Relaxed point defects in CsCuAu2S2 (C2/m)

Each is one defect in a periodic cell, named by the atoms that it adds and removes. Nearby atoms may have rearranged, and its site needn't be the most stable one. Unless it was free, the lattice is the bulk crystal's, which may come from another functional.

One interstitial H atom (Au16Cs8Cu8HS16, charge +1), loosely relaxed in r2SCAN+rVV10:
49
Lattice="9.4654 6.2252 -0.0995 -9.4654 6.2252 0.0995 -0.2131 6.2252 11.0508" pbc="T T T"
Au 2.357 4.633 -0.023
Au 2.35 7.808 -0.013
Cu -0.001 9.366 0.016
Au -6.981 4.658 0.097
Au -7.002 7.786 0.096
S -1.531 3.121 1.505
S 3.187 6.219 1.461
S -1.544 9.304 1.513
S -6.275 6.232 1.721
H -4.889 6.249 1.847
Cs -0.07 6.213 2.752
Cs 4.703 9.189 2.765
Cs -0.13 12.438 2.787
Cs -4.767 9.488 2.868
S -3.381 6.223 3.932
S 1.403 9.306 3.935
S -8.061 9.349 4.036
S -3.323 12.453 4.099
Au 2.25 10.874 5.437
Cu -0.107 3.152 5.473
Au -2.501 4.685 5.464
Au 2.253 4.669 5.485
Cu -4.875 6.213 5.489
Au -7.219 7.776 5.537
Au -2.502 7.762 5.466
Au 2.242 7.762 5.486
Au 7.007 7.811 5.47
Cu -0.108 9.304 5.474
Au -2.463 10.87 5.573
Cu -4.836 12.458 5.633
S 7.859 9.416 6.922
S 3.098 12.437 6.948
S 3.083 6.218 7.028
S -1.607 9.261 7.021
Cs -0.199 6.221 8.241
Cs 4.574 9.375 8.159
Cs -4.894 9.276 8.26
Cs -0.16 12.448 8.251
S 1.323 9.257 9.536
S -3.462 12.434 9.516
S 6.008 12.437 9.452
S 1.317 15.641 9.552
Cu -0.215 9.304 11.042
Au -2.626 10.885 11.047
Au 6.865 10.876 10.956
Cu -5.052 12.444 10.952
Cu 4.495 12.442 10.984
Au 6.866 14 10.956
Au -2.643 13.986 11.06

One interstitial H atom (Au16Cs8Cu8HS16, charge -1), relaxed in r2SCAN+rVV10:
49
Lattice="9.4654 6.2252 -0.0995 -9.4654 6.2252 0.0995 -0.2131 6.2252 11.0508" pbc="T T T"
Au 2.225 1.53 -0.012
Au 2.342 4.681 -0.023
Au 7.076 7.735 -0.033
Cu -0.033 3.046 0.081
Au -2.349 4.573 0.088
Cu -4.733 6.876 0.061
H -4.707 8.477 0.078
S -6.31 6.096 1.483
S 3.25 6.216 1.499
S -1.41 9.383 1.505
S -1.531 3.015 1.645
Cs -0.067 6.22 2.696
Cs 4.648 9.374 2.661
Cs -0.02 12.414 2.743
Cs -4.762 9.313 2.814
S -3.336 6.208 4.02
S 1.41 9.314 3.987
S -3.325 12.445 4.028
S -8.061 9.33 4.079
Au 6.991 7.783 5.438
Au 6.992 10.883 5.442
Au -2.472 7.757 5.538
Au 2.265 7.76 5.501
Cu -0.105 9.309 5.515
Au -2.469 10.881 5.537
Au 2.263 10.876 5.503
Cu 4.625 12.433 5.466
Cu -0.106 15.553 5.519
Au -7.201 7.778 5.6
Au -7.202 10.881 5.595
Cu -4.834 12.434 5.567
S 3.129 6.207 7.015
S -1.616 9.313 7.048
S 7.85 9.334 6.96
S 3.12 12.442 7.009
Cs -0.14 6.211 8.337
Cs 4.555 9.303 8.259
Cs -0.202 12.406 8.3
Cs -4.863 9.377 8.382
S 6.017 12.448 9.434
S 1.311 15.443 9.386
S 1.201 9.376 9.535
S -3.385 12.335 9.645
Au 6.922 10.913 10.958
Cu 4.525 12.42 10.989
Au 2.175 13.945 10.968
Au -2.454 14 11.042
Cu -0.186 15.479 10.951
Au 2.126 16.989 10.96
